Relaxed surfaces of GeO2 (P41212)

Miller indices refer to the conventional cell with roughly a = 5.0 Å, c = 7.1 Å. A slab's termination, or an adsorbate's site, needn't be the most stable one. Unless it was free, the lattice is the bulk crystal's, which may come from another functional.

A (101) slab (12 Ge and 24 O atoms), relaxed in r2SCAN with the first 12 atoms held:
36
Lattice="4.9826 0 0 0 8.6854 0 0 0 25.4536" pbc="T T F"
O 3.617 5.628 11.031
O 1.366 0.809 11.712
Ge 0.87 2.47 11.909
O 4.152 2.573 12.294
Ge 4.113 6.381 12.525
O 0.83 6.778 12.49
Ge 1.622 8.269 12.929
O 3.321 7.872 12.964
O 1.661 3.392 13.16
Ge 3.361 3.495 13.545
O 3.857 5.156 13.742
O 1.126 0.336 14.422
O 1.333 3.446 7.744
O 3.647 7.428 7.853
O 0.86 0.593 8.522
O 4.047 4.912 8.647
O 3.403 1.749 8.688
Ge 4.153 0.14 8.761
Ge 1.712 2.066 8.751
Ge 0.72 4.625 8.888
O 1.569 6.059 9.261
Ge 3.328 6.418 9.423
O 1.132 3.096 10.219
O 3.757 8.023 10.258
O 3.623 2.869 15.235
O 1.266 6.627 15.196
Ge 0.836 8.232 16.031
O 4.061 8.591 16.192
Ge 3.212 1.339 16.566
Ge 4.203 3.898 16.703
Ge 1.662 5.825 16.693
O 1.555 1.053 16.807
O 0.912 4.216 16.766
O 3.351 5.372 16.932
O 1.156 7.222 17.601
O 3.824 2.519 17.71

A (100) slab (12 Ge and 24 O atoms), relaxed in r2SCAN with the first 12 atoms held:
36
Lattice="4.9826 0 0 0 7.1141 0 0 0 27.1876" pbc="T T F"
O 3.857 3.252 11.933
Ge 0.87 0 11.972
O 4.152 0.305 12.228
O 1.661 1.473 12.468
Ge 3.361 1.779 12.724
O 1.366 5.641 12.764
O 3.617 2.084 14.424
Ge 1.622 5.336 14.463
O 3.321 5.03 14.719
O 0.83 3.862 14.959
Ge 4.113 3.557 15.216
O 1.126 6.809 15.255
O 4.123 0.79 6.822
O 1.479 1.542 7.902
O 1.171 5.79 7.977
Ge 0.334 0.227 8.05
Ge 3.173 1.56 8.126
O 3.489 3.176 8.724
O 4.097 0.622 9.314
Ge 1.76 5.332 9.593
O 3.413 5.287 10.116
O 0.929 3.902 10.159
Ge 4.175 3.722 10.256
O 1.271 6.857 10.312
Ge 0.808 0.165 16.932
O 3.712 3.3 16.875
O 4.054 0.345 17.029
O 1.569 1.73 17.071
Ge 3.223 1.775 17.595
O 0.886 4.179 17.874
O 1.494 6.733 18.464
Ge 4.649 3.784 19.137
Ge 1.81 5.117 19.061
O 3.811 2.233 19.21
O 3.504 5.1 19.286
O 0.86 4.347 20.366

A (102) slab (16 Ge and 32 O atoms), relaxed in r2SCAN with the first 17 atoms held:
48
Lattice="4.9826 0 0 0 12.244 0 0 0 25.4801" pbc="T T F"
O 3.321 8.168 10.756
Ge 1.622 8.553 10.855
Ge 0.87 11.615 10.855
O 3.617 2.641 11.081
O 4.152 11.583 11.253
O 1.661 12.067 12.343
O 1.126 8.765 12.514
Ge 4.113 2.853 12.74
Ge 3.361 12.036 12.74
O 0.83 3.238 12.84
O 1.366 6.059 13.011
O 3.857 1.292 13.479
O 3.321 4.112 13.651
Ge 1.622 4.498 13.75
Ge 0.87 7.559 13.75
O 3.617 10.83 13.976
O 4.152 7.528 14.148
O 0.978 11.036 7.174
O 1.545 1.721 7.343
Ge 4.391 10.417 7.641
O 3.801 8.911 7.669
Ge 1.854 0.099 7.926
O 3.545 11.947 7.912
O 4.215 2.975 8.605
Ge 0.873 2.577 8.738
O 3.612 5.626 8.821
O 1.173 0.574 9.541
O 1.715 3.771 9.587
Ge 3.474 4.091 9.908
O 0.765 7.316 9.985
Ge 4.108 6.68 10.138
O 1.347 10.143 10.06
O 3.957 5.268 11.223
O 1.632 8.042 15.233
O 1.49 4.891 15.455
O 1.269 2.204 15.611
Ge 3.32 7.877 15.655
Ge 3.895 11.008 15.707
O 0.583 11.474 15.892
O 3.766 9.396 16.399
Ge 1.385 0.653 16.498
O 3.023 0.025 16.557
O 3.998 3.68 16.712
Ge 2.762 4.91 16.711
O 3.443 6.526 16.797
Ge 0.61 3.076 17.061
O 0.703 1.49 17.924
O 1.628 4.26 17.906

A (112) slab (20 Ge and 40 O atoms), relaxed in r2SCAN with the first 22 atoms held:
60
Lattice="7.0465 0 0 0 10.0132 0 0 0 26.5243" pbc="T T F"
Ge 3.523 5.968 11.137
O 3.314 7.655 11.527
O 2.14 5.032 11.647
O 1.383 9.745 11.944
O 0.209 3.082 11.956
O 3.732 2.115 12.065
O 4.906 5.466 12.077
O 5.664 0.165 12.374
O 6.838 7.556 12.494
Ge 0 9.243 12.884
Ge 4.753 1.359 13.262
Ge 5.817 6.366 13.262
Ge 0 3.488 13.64
O 6.838 5.176 14.03
O 5.664 2.553 14.15
O 4.906 7.265 14.447
O 3.732 0.603 14.46
O 1.383 2.987 14.58
O 0.209 9.649 14.568
O 2.14 7.699 14.877
O 3.314 5.076 14.998
Ge 3.523 6.764 15.387
O 4.301 0.121 7.039
O 6.69 2.013 7.489
O 6.051 7.315 7.59
O 5.343 4.6 7.693
Ge 5.561 0.666 7.911
Ge 6.14 3.295 8.5
Ge 5.227 6.094 8.616
Ge 6.84 8.08 9.017
O 6.525 9.782 9.1
O 5.004 2.116 9.363
O 3.674 5.733 9.401
O 0.129 4.262 9.523
O 1.487 7.987 9.462
O 2.247 2.677 9.858
O 6.009 6.879 10.03
O 3.396 0.024 10.057
Ge 3.592 1.713 10.374
Ge 2.311 8.849 10.744
Ge 1.268 3.791 10.77
Ge 2.311 3.882 15.78
Ge 1.268 8.941 15.754
Ge 3.592 1.006 16.151
O 3.396 2.694 16.468
O 6.009 5.853 16.494
O 2.247 0.042 16.667
O 0.129 8.469 17.001
O 1.487 4.744 17.062
O 3.674 6.999 17.124
O 5.004 0.603 17.161
O 6.525 2.95 17.425
Ge 6.84 4.652 17.508
Ge 5.227 6.637 17.908
Ge 6.14 9.436 18.024
Ge 5.561 2.053 18.613
O 5.343 8.131 18.831
O 6.051 5.416 18.934
O 6.69 0.705 19.035
O 4.301 2.597 19.485
